Relaxed surfaces of Ba7In3O2 (Cmmm)

Miller indices refer to the conventional cell with roughly a = 5.5 Å, b = 27.0 Å, c = 5.6 Å. A slab's termination, or an adsorbate's site, needn't be the most stable one. Unless it was free, the lattice is the bulk crystal's, which may come from another functional.

A (010) slab (7 Ba, 3 In and 2 O atoms), relaxed in RPBE with the first 3 atoms held:
12
Lattice="5.5331 0 0 0 5.6811 0 0 0 26.743" pbc="T T F"
O 2.767 0 13.174
Ba 2.767 2.841 13.172
Ba 0 0 13.278
Ba 0 0 7.556
In 2.767 2.841 8.242
In 0 2.841 10.327
Ba 2.767 0 10.479
Ba 2.767 0 16.077
In 0 2.841 16.173
O 2.767 0 18.653
Ba 2.767 2.841 18.779
Ba 0 0 18.927

A (010) slab with N added as an adsorbate (7 Ba, 3 In, 1 N and 2 O atoms), relaxed in RPBE with the first 8 atoms held:
13
Lattice="5.5331 0 0 0 5.6811 0 0 0 26.743" pbc="T T F"
Ba 0 0 6.566
Ba 2.767 2.841 6.714
O 2.767 0 6.84
In 0 2.841 9.32
Ba 2.767 0 9.416
Ba 0 0 12.215
O 2.767 0 12.319
Ba 2.767 2.841 12.321
N 0 0.588 14.821
Ba 2.767 0.078 14.934
In 0 2.743 15.085
In 2.767 2.962 17.19
Ba 0 5.667 17.376

A (010) slab with N added as an adsorbate (7 Ba, 3 In, 1 N and 2 O atoms), relaxed in RPBE with the first 8 atoms held:
13
Lattice="5.5331 0 0 0 5.6811 0 0 0 26.743" pbc="T T F"
Ba 0 0 6.566
Ba 2.767 2.841 6.714
O 2.767 0 6.84
In 0 2.841 9.32
Ba 2.767 0 9.416
Ba 0 0 12.215
O 2.767 0 12.319
Ba 2.767 2.841 12.321
In 5.522 2.826 15.093
Ba 2.738 0.184 15.196
In 2.75 3.043 17.109
N 2.828 5.072 17.677
Ba 5.469 5.47 18.037

A (010) slab with N added as an adsorbate (7 Ba, 3 In, 1 N and 2 O atoms), relaxed in RPBE with the first 7 atoms held:
13
Lattice="5.5331 0 0 0 5.6811 0 0 0 26.743" pbc="T T F"
Ba 0 0 6.306
In 2.767 2.841 6.992
In 0 2.841 9.077
Ba 2.767 0 9.229
O 2.767 0 11.924
Ba 2.767 2.841 11.922
Ba 0 0 12.028
Ba 2.767 0.075 14.857
In 0 2.872 14.946
N 0 2.66 17.149
O 2.767 5.557 17.34
Ba 2.767 2.931 17.634
Ba 0 0.07 17.666

A (010) slab (7 Ba, 3 In and 2 O atoms), relaxed in RPBE with the first 8 atoms held:
12
Lattice="5.5331 0 0 0 5.6811 0 0 0 26.743" pbc="T T F"
Ba 0 0 6.566
Ba 2.767 2.841 6.714
O 2.767 0 6.84
In 0 2.841 9.32
Ba 2.767 0 9.416
Ba 0 0 12.215
O 2.767 0 12.319
Ba 2.767 2.841 12.321
Ba 2.764 0.003 15.015
In 5.518 2.84 15.142
In 2.733 2.846 17.257
Ba 5.511 0.003 17.918

A (021) slab (21 Ba, 9 In and 6 O atoms, net moment 3.1 μB), relaxed in r2SCAN with the first 14 atoms held:
36
Lattice="5.395 0 0 -2.6975 14.452 0 0 0 30.8027" pbc="T T F"
Ba 2.697 9.43 12.587
In 2.697 1.083 13.058
Ba 0 7.187 13.529
Ba 2.697 12.919 14.156
Ba 2.697 4.619 14.607
O 0 4.721 14.564
In 0 10.414 15.207
Ba 0 2.165 15.637
In 2.697 8.368 16.066
O 2.697 14.062 16.71
Ba 0 14.164 16.667
Ba 0 5.864 17.118
Ba 2.697 11.596 17.745
In 2.697 3.248 18.216
In 0 13.256 8.302
Ba 0 5.271 8.43
Ba 2.697 10.66 8.952
Ba 2.697 2.503 9.187
O 0 2.964 9.479
In 0 8.335 10.245
Ba 0 0.027 10.45
In 2.697 6.328 10.693
O 2.697 11.826 11.409
Ba 0 11.979 11.578
Ba 0 3.642 11.954
Ba 0 9.265 18.809
Ba 0 0.586 19.311
O 0 6.731 19.581
Ba 2.697 6.973 20.09
In 0 12.687 20.418
Ba 0 4.289 20.58
In 2.697 10.778 21.113
O 0 1.584 21.706
Ba 2.697 1.897 21.894
Ba 2.697 13.834 23.006
Ba 0 10.358 23.188

A (311) slab (42 Ba, 18 In and 12 O atoms, net moment 6.5 μB), relaxed in r2SCAN with the first 28 atoms held:
72
Lattice="14.7016 0 0 -7.3752 16.0105 0 0 0 25.7099" pbc="T T F"
Ba 7.948 7.502 10.965
Ba 4.42 15.58 10.976
Ba 1.917 1.792 11.317
Ba -1.611 9.871 11.328
In 2.862 11.931 11.645
Ba 6.647 3.971 11.652
O 9.071 5.088 11.823
Ba 11.583 6.245 12.001
In 7.896 14.25 12.001
O -0.606 7.402 12.178
Ba 1.818 8.519 12.35
In 5.603 0.558 12.357
Ba 10.076 2.619 12.673
Ba 6.548 10.698 12.684
Ba 0.517 4.988 13.037
Ba -3.33 12.92 13.026
In 4.991 7.048 13.353
Ba 1.4 15.098 13.36
O 11.199 0.205 13.532
Ba 13.712 1.362 13.709
In 10.024 9.367 13.709
O 1.522 2.519 13.887
Ba 3.947 3.636 14.058
In 0.356 11.686 14.065
Ba 8.676 5.815 14.393
Ba 4.829 13.746 14.382
Ba 2.646 0.105 14.745
Ba -1.201 8.037 14.734
Ba -2.007 11.302 7.88
Ba 13.898 0.243 8.049
Ba 2.418 14.147 8.041
Ba 2.24 3.554 8.151
O 4.791 14.647 8.543
Ba 5.45 1.647 8.559
In 5.534 5.285 8.71
O 2.941 1.317 8.893
In -3.602 8.009 8.995
Ba 9.703 4.354 9.163
In 1.425 10.731 9.316
Ba 5.871 12.415 9.341
Ba -4.216 14.769 9.468
Ba -0.189 6.769 9.558
Ba 4.636 8.764 9.57
Ba 9.411 10.935 10.142
O -2.776 12.202 10.084
In 8.318 0.792 10.24
In -1.401 3.224 10.251
O 6.853 10.019 10.282
Ba -0.492 13.498 10.693
In 3.425 5.561 10.854
In 7.168 2.046 14.856
Ba 3.71 10.119 15.017
O -3.634 13.598 15.428
In 11.994 4.383 15.459
In 2.276 6.815 15.47
O 5.994 11.415 15.626
Ba 8.509 12.682 15.567
Ba -1.417 14.853 16.14
Ba 10.782 0.838 16.151
Ba 7.434 8.848 16.241
Ba -2.653 11.202 16.369
In 1.793 12.886 16.394
Ba 0.89 3.252 16.547
In 6.821 15.608 16.715
O 7.652 6.29 16.817
In 5.059 2.322 17
Ba 5.144 5.96 17.151
O -1.572 8.97 17.167
Ba 8.353 4.053 17.559
Ba -3.304 7.364 17.661
Ba 0.8 9.47 17.669
Ba 5.225 12.316 17.83

A (110) slab (28 Ba, 12 In and 8 O atoms, net moment 0.7 μB), relaxed in r2SCAN with the first 18 atoms held:
48
Lattice="11.1878 0 0 0 13.5958 0 0 0 26.3754" pbc="T T F"
In 2.797 4.908 11.646
In 8.391 4.908 11.646
Ba 0 7.187 12.107
Ba 5.594 7.187 12.107
Ba 2.797 9.745 12.625
Ba 8.391 9.745 12.625
O 0 9.809 12.638
O 5.594 9.809 12.638
Ba 0 12.525 13.188
Ba 5.594 12.525 13.188
O 0 1.646 13.738
O 5.594 1.646 13.738
Ba 2.797 1.71 13.751
Ba 8.391 1.71 13.751
Ba 0 4.268 14.268
Ba 5.594 4.268 14.268
In 2.797 6.547 14.73
In 8.391 6.547 14.73
Ba 0 0.363 7.997
O 0 2.718 8.533
Ba 3.136 2.676 8.544
Ba 8.052 2.676 8.544
Ba 0 5.27 8.494
Ba 5.594 5.661 8.519
O 5.594 3.185 8.704
In 2.742 7.365 9.854
In 8.446 7.365 9.854
Ba 5.594 10.535 9.863
Ba 0 10.23 9.951
In 2.671 13.116 10.563
In 8.517 13.116 10.563
Ba 5.594 2.038 11.078
Ba 0 2.245 11.121
Ba 5.594 9.21 15.254
Ba 0 9.417 15.298
In 2.923 11.935 15.813
In 8.265 11.935 15.813
Ba 5.594 1.225 16.424
Ba 0 0.92 16.513
In 2.852 4.09 16.521
In 8.336 4.09 16.521
O 0 8.27 17.671
O 5.594 8.737 17.843
Ba 2.458 8.779 17.832
Ba 8.73 8.779 17.832
Ba 0 5.794 17.856
Ba 5.594 6.185 17.881
Ba 5.594 11.092 18.379

A (021) slab (42 Ba, 18 In and 12 O atoms, net moment 6.1 μB), relaxed in r2SCAN with the first 30 atoms held:
72
Lattice="5.395 0 0 0 28.904 0 0 0 31.2736" pbc="T T F"
Ba 2.697 9.43 12.587
Ba 0 23.882 12.587
In 2.697 1.083 13.058
In 0 15.535 13.058
Ba 0 7.187 13.529
Ba 2.697 21.639 13.529
Ba 2.697 12.919 14.156
Ba 0 27.371 14.156
Ba 2.697 4.619 14.607
O 0 4.721 14.564
Ba 0 19.071 14.607
O 2.697 19.173 14.564
In 0 10.414 15.207
In 2.697 24.866 15.207
Ba 0 2.165 15.637
Ba 2.697 16.617 15.637
In 2.697 8.368 16.066
In 0 22.82 16.066
O 2.697 14.062 16.71
Ba 0 14.164 16.667
O 0 28.514 16.71
Ba 2.697 28.616 16.667
Ba 0 5.864 17.118
Ba 2.697 20.316 17.118
Ba 2.697 11.596 17.745
Ba 0 26.048 17.745
In 2.697 3.248 18.216
In 0 17.7 18.216
Ba 0 9.352 18.687
Ba 2.697 23.804 18.687
Ba 2.697 8.475 8.126
Ba 0 4.977 8.285
In 2.697 27.655 8.278
Ba 2.697 19.746 8.385
Ba 0 25.086 8.968
Ba 2.697 2.414 9.238
Ba 0 17.034 9.319
O 0 2.739 9.529
O 2.697 17.49 9.485
In 0 8.009 10.184
In 2.697 22.774 10.256
Ba 0 0.053 10.412
Ba 2.697 14.386 10.693
In 0 20.777 10.689
In 2.697 6.093 10.863
Ba 0 11.721 11.219
O 0 26.241 11.413
Ba 2.697 26.443 11.577
O 2.697 12.033 11.697
Ba 0 3.672 11.953
Ba 2.697 18.157 11.953
Ba 0 0.625 19.32
Ba 2.697 15.11 19.321
O 0 6.749 19.577
Ba 0 21.243 19.696
O 2.697 21.445 19.86
Ba 2.697 7.062 20.055
In 0 12.689 20.411
Ba 0 4.397 20.58
In 2.697 26.91 20.585
Ba 2.697 18.729 20.861
In 0 24.913 21.017
In 2.697 10.773 21.089
O 2.697 16.043 21.745
O 0 1.292 21.789
Ba 2.697 1.749 21.954
Ba 0 16.368 22.036
Ba 2.697 22.601 22.306
Ba 0 27.941 22.888
Ba 2.697 13.806 22.989
In 0 20.031 22.996
Ba 0 10.307 23.147

A (131) slab (21 Ba, 9 In and 6 O atoms, net moment 0.4 μB), relaxed in r2SCAN with the first 14 atoms held:
36
Lattice="7.7716 0 0 -2.1539 14.543 0 0 0 26.4039" pbc="T T F"
Ba 1.591 6.327 11.388
Ba 5.477 6.488 11.458
Ba -0.281 3.111 12.101
In 3.604 3.111 12.101
Ba -0.422 14.276 12.744
Ba 3.464 14.438 12.814
O -0.281 5.65 13.211
In 5.477 11.01 13.435
Ba 1.591 11.108 13.478
Ba -0.281 8.101 14.282
In 3.604 8.199 14.325
O 1.591 13.559 14.549
Ba 5.618 4.771 14.946
Ba 1.732 4.933 15.016
Ba 3.588 5.661 7.964
Ba 0.386 8.148 8.219
In -0.602 4.659 8.789
Ba 1.574 1.706 9.247
Ba 5.458 1.37 9.312
O 2.642 7.466 9.268
Ba 5.608 12.692 9.667
In 1.483 12.775 9.982
Ba 3.352 9.657 10.401
O 7.521 0.633 10.693
In -0.633 9.848 11.053
In -0.122 1.535 15.361
Ba 3.737 1.63 15.696
Ba 3.71 12.922 16.479
Ba -0.194 12.814 16.629
O 3.192 3.965 16.905
In 1.828 9.04 16.867
Ba 5.479 9.539 17.418
O 5.576 11.875 17.463
In 0.025 6.628 17.645
Ba 1.098 3.089 18.197
Ba 3.78 5.971 18.161

A (191) slab (35 Ba, 15 In and 10 O atoms, net moment 1.3 μB), relaxed in r2SCAN with the first 22 atoms held:
60
Lattice="7.7716 0 0 1.31 21.9757 0 0 0 27.7136" pbc="T T F"
In 3.604 6.176 11.671
Ba 7.49 6.176 11.671
O 3.745 1.407 11.822
In 5.196 18.608 11.964
Ba 1.31 18.673 12.05
Ba 1.591 9.333 12.609
Ba 5.477 9.44 12.749
Ba 7.068 21.799 12.947
Ba 3.183 21.906 13.087
Ba 3.464 12.566 13.647
In 7.35 12.631 13.732
O 7.49 7.856 13.875
Ba 3.745 3.088 14.026
In 7.631 3.088 14.026
O 1.31 20.295 14.176
In 1.451 15.52 14.319
Ba 5.336 15.585 14.404
Ba 5.618 6.245 14.964
Ba 1.732 6.352 15.104
Ba 3.323 18.711 15.302
Ba 7.209 18.818 15.442
Ba 7.49 9.478 16.002
Ba 7.625 15.429 7.566
Ba 6.129 6.204 8.135
Ba 1.937 5.454 8.487
Ba 3.411 17.997 8.913
In 7.061 18.794 9.208
Ba 3.387 9.254 9.359
O 7.251 14.041 9.38
O 7.567 4.648 9.539
In 7.386 9.21 9.566
Ba 5.048 21.723 9.594
In 8.872 21.356 9.763
Ba 5.317 12.52 10.006
Ba 1.379 12.646 10.428
Ba 5.404 3.089 10.552
Ba 1.325 2.697 10.783
Ba 7.105 15.689 11.341
O 3.493 10.91 11.358
In 3.239 15.644 11.591
In 3.684 9.432 16.029
In 3.808 0.089 16.123
Ba 0.012 -0.001 16.328
O 3.736 4.837 16.41
In 5.618 12.525 16.496
O 5.261 17.573 16.727
Ba 1.719 12.474 17.221
Ba 5.623 2.936 17.544
Ba 1.682 3.295 17.455
Ba 7.477 15.718 17.767
In 7.701 6.728 18.248
Ba 3.575 15.867 18.179
O 7.675 1.689 18.331
O 1.645 14.56 18.371
Ba 3.967 6.316 18.486
In 1.447 19.068 18.528
Ba 5.287 19.515 18.542
In 1.844 9.031 18.701
Ba 5.425 10.129 19.116
Ba 0.274 0.341 20.173

A (111) slab (21 Ba, 9 In and 6 O atoms, net moment 1.7 μB), relaxed in r2SCAN with the first 14 atoms held:
36
Lattice="7.7716 0 0 1.8726 13.4662 0 0 0 27.3026" pbc="T T F"
Ba 1.873 2.913 11.717
Ba 5.758 3.087 11.743
In 5.758 7.971 12.454
Ba 1.873 8.077 12.47
O 1.873 10.723 12.855
Ba 0 0 13.255
In 3.886 0 13.255
O 7.772 2.743 13.655
Ba 7.772 5.389 14.04
In 3.886 5.495 14.056
Ba 3.886 10.379 14.767
Ba 7.772 10.553 14.793
Ba 5.899 2.353 15.56
Ba 2.013 2.527 15.585
Ba 0.931 3.776 8.191
Ba 5.713 9.212 8.205
In 1.503 8.248 8.934
Ba 3.748 0.546 9.065
O 5.568 11.381 9.254
O 2.986 3.374 9.494
In 7.453 0.696 9.713
Ba 3.884 5.736 9.839
In 7.42 6.335 10.304
Ba 3.424 11.117 10.637
Ba 7.396 11.055 11.011
Ba 5.821 7.45 16.128
In 2.12 7.308 16.277
O 5.99 10.018 16.971
In 2.115 12.657 17.022
Ba 6.12 13.144 17.455
O 3.492 2.171 17.705
In 8.022 5.066 17.679
Ba 4.006 4.642 18.222
Ba 7.969 9.403 18.454
Ba 4.102 10.059 18.603
Ba 1.371 1.784 19.145

A (132) slab (35 Ba, 15 In and 10 O atoms, net moment 2.7 μB), relaxed in r2SCAN with the first 25 atoms held:
60
Lattice="12.1538 0 0 -4.9694 13.8363 0 0 0 29.1897" pbc="T T F"
Ba 0 0 12.203
In 8.472 5.683 12.503
Ba 4.79 10.939 12.683
O 0 2.669 12.95
Ba 6.077 2.732 12.967
Ba 2.395 7.923 13.129
In -1.287 13.502 13.399
Ba 0 5.245 13.67
Ba -3.682 10.435 13.831
O 2.395 10.498 13.849
Ba 9.759 2.228 14.115
In 6.077 7.485 14.296
Ba 2.395 13.168 14.595
In 3.682 5.014 14.894
Ba 0 10.271 15.074
O 7.364 2.001 15.341
Ba 1.287 2.064 15.359
Ba -2.395 7.254 15.52
In 6.077 12.834 15.791
Ba 7.364 4.577 16.061
O -2.395 9.83 16.24
Ba 3.682 9.767 16.223
Ba 4.969 1.56 16.507
In 1.287 6.817 16.687
Ba -2.395 12.499 16.986
Ba 1.67 12.273 8.065
Ba -0.341 8.832 8.509
O -0.158 11.226 9.139
Ba 6.377 2.676 9.177
Ba 5.729 11.781 9.151
In 3.273 9.016 9.664
Ba -2.349 11.975 10.06
In 1.14 6.343 10.366
Ba 10.67 3.622 10.612
Ba 7.488 8.639 10.556
O 4.847 3.453 10.8
In 8.562 0.295 10.982
Ba 4.795 5.928 11.184
O 7.147 11.203 11.205
Ba 2.489 2.807 11.436
Ba 1.005 11.162 11.559
In -1.334 8.103 11.923
In -1.019 4.416 17.274
Ba 8.77 1.375 17.648
Ba 7.463 9.531 17.571
O 2.605 1.333 17.942
Ba 4.861 6.717 18.164
O 5.02 9.17 18.343
In 1.354 12.311 18.271
Ba 2.36 3.86 18.597
In 8.603 6.136 18.807
Ba -0.801 9.051 18.765
Ba -0.038 0.657 19.11
In 6.47 3.592 19.516
Ba 4.609 10.911 19.835
Ba 3.863 0.566 20.061
O 9.838 1.318 20.108
In -3.5 11.505 20.263
Ba 10.178 3.721 20.679
Ba 7.861 0.624 21.195

A (171) slab (28 Ba, 12 In and 8 O atoms, net moment 0.8 μB), relaxed in r2SCAN with the first 17 atoms held:
48
Lattice="7.7716 0 0 -2.4351 19.034 0 0 0 26.8002" pbc="T T F"
In 1.451 15.146 11.55
Ba 5.336 15.221 11.626
O -0.281 7.486 12.057
Ba 3.323 18.434 12.13
Ba -0.563 18.558 12.256
In -0.141 2.773 12.796
Ba 3.745 2.773 12.796
Ba 5.618 6.022 13.337
Ba 1.732 6.145 13.463
O 5.336 17.094 13.536
Ba -0.281 9.359 13.967
In 3.604 9.434 14.043
Ba 1.591 12.448 14.345
In 5.477 12.373 14.268
O 3.745 4.713 14.776
Ba -0.422 15.661 14.849
Ba 3.464 15.785 14.974
Ba 3.91 11.248 7.591
Ba -0.307 14.003 8.62
In 3.386 14.816 8.745
O 7.296 3.309 8.787
In 5.145 17.391 8.922
Ba 1.321 17.714 8.897
Ba 5.167 2.378 9.128
Ba 1.233 1.816 9.331
O 3.462 10.219 9.601
Ba -0.204 5.399 9.894
In 3.555 5.511 10.367
Ba 1.457 8.872 10.435
O 3.731 0.541 10.619
Ba 5.346 8.893 10.785
Ba 3.38 12.125 11.3
In -0.558 12.124 11.572
In 3.895 0.066 15.2
Ba 5.303 19.013 15.519
Ba 1.98 3.16 16.223
Ba 5.902 3.292 16.239
O 1.635 14.22 16.256
In -0.022 6.69 16.525
Ba 3.662 6.578 16.743
In 1.953 9.672 16.748
O -0.002 1.922 17.261
Ba 6.008 9.705 17.259
Ba 3.715 12.958 17.35
Ba 0.033 13.497 18.007
In 5.535 16.415 18.023
Ba 1.579 17.553 18.237
Ba 0.078 0.904 19.336

A (100) slab (28 Ba, 12 In and 8 O atoms, net moment 3.1 μB), relaxed in r2SCAN with the first 24 atoms held:
48
Lattice="5.5939 0 0 0 26.651 0 0 0 23.8924" pbc="T T F"
In 2.797 0 10.597
Ba 0 2.661 10.597
In 2.797 5.553 10.597
Ba 0 7.879 10.597
Ba 2.797 10.488 10.597
O 0 10.554 10.597
Ba 0 13.326 10.597
O 0 16.097 10.597
Ba 2.797 16.163 10.597
Ba 0 18.772 10.597
In 2.797 21.098 10.597
Ba 0 23.99 10.597
Ba 0 0 13.295
O 0 2.772 13.295
Ba 2.797 2.837 13.295
Ba 0 5.446 13.295
In 2.797 7.772 13.295
Ba 0 10.665 13.295
In 2.797 13.326 13.295
Ba 0 15.986 13.295
In 2.797 18.879 13.295
Ba 0 21.205 13.295
Ba 2.797 23.814 13.295
O 0 23.879 13.295
Ba 0 5.341 7.522
Ba 0 21.31 7.522
Ba 0 0 7.606
Ba 0 10.621 7.821
Ba 0 16.03 7.821
O 0 2.768 8.002
O 0 23.883 8.002
Ba 2.797 2.727 8.084
Ba 2.797 23.924 8.084
In 2.797 7.591 8.313
In 2.797 13.326 8.277
In 2.797 19.06 8.313
In 2.797 0 15.615
In 2.797 5.735 15.579
In 2.797 20.916 15.579
Ba 2.797 10.598 15.809
Ba 2.797 16.053 15.809
O 0 10.558 15.891
O 0 16.093 15.891
Ba 0 2.705 16.071
Ba 0 23.946 16.071
Ba 0 13.326 16.286
Ba 0 7.984 16.37
Ba 0 18.667 16.37

A (041) slab (42 Ba, 18 In and 12 O atoms, net moment 0.9 μB), relaxed in r2SCAN with the first 26 atoms held:
72
Lattice="10.7899 0 0 -2.6975 17.3993 0 0 0 28.6525" pbc="T T F"
Ba 0 3.597 12.184
Ba 5.395 3.597 12.184
Ba 0 7.568 12.502
Ba 5.395 7.568 12.502
Ba 0 11.365 12.966
Ba 5.395 11.365 12.966
In 0 14.945 13.613
In 5.395 14.945 13.613
Ba 2.697 1.559 13.895
Ba 8.092 1.559 13.895
O 0 1.474 13.966
O 5.395 1.474 13.966
In 2.697 5.395 14.326
In 8.092 5.395 14.326
O 0 9.317 14.686
O 5.395 9.317 14.686
Ba 2.697 9.232 14.757
Ba 8.092 9.232 14.757
In 2.697 13.245 15.04
In 8.092 13.245 15.04
Ba 2.697 16.825 15.686
Ba 8.092 16.825 15.686
Ba 0 3.223 16.15
Ba 5.395 3.223 16.15
Ba 0 7.194 16.468
Ba 5.395 7.194 16.468
Ba -0.01 0.085 8.233
Ba -0.003 4.047 8.309
Ba 5.39 3.423 8.404
Ba 5.407 7.74 8.496
Ba -0.05 8.014 8.564
Ba 0.425 15.343 9.233
Ba 5.119 15.342 9.266
In 5.311 11.084 9.601
In 0.204 11.274 9.567
O 7.909 15.536 9.623
O 2.719 15.271 9.966
In 2.551 1.835 10.094
In 8.236 1.862 10.098
O 5.389 5.597 10.098
O -0.005 5.779 10.149
Ba 2.718 5.669 10.48
Ba 8.064 5.655 10.494
In 2.733 9.481 10.656
In 8.043 9.453 10.708
Ba 8.106 13.211 10.724
Ba 2.744 13.171 11.372
Ba 2.71 17.107 11.766
Ba 8.083 16.82 11.931
Ba 5.404 11.37 16.721
Ba -0.013 11.083 16.887
Ba -0.046 15.019 17.281
In 8.142 1.337 17.944
Ba 5.381 14.979 17.928
In 2.662 1.31 17.996
Ba 2.676 5.122 18.173
Ba 8.121 5.135 18.158
O 5.4 5.011 18.503
O 0.006 5.194 18.555
In 7.949 8.928 18.554
In 2.844 8.955 18.559
O -0.021 12.919 18.686
O 5.578 12.654 19.03
In 2.494 16.916 19.085
In -2.613 17.106 19.051
Ba 2.273 12.847 19.42
Ba 8.369 12.848 19.387
Ba 5.445 2.777 20.088
Ba -0.012 3.05 20.157
Ba 0.005 7.368 20.249
Ba 5.398 6.744 20.344
Ba 5.405 10.705 20.419
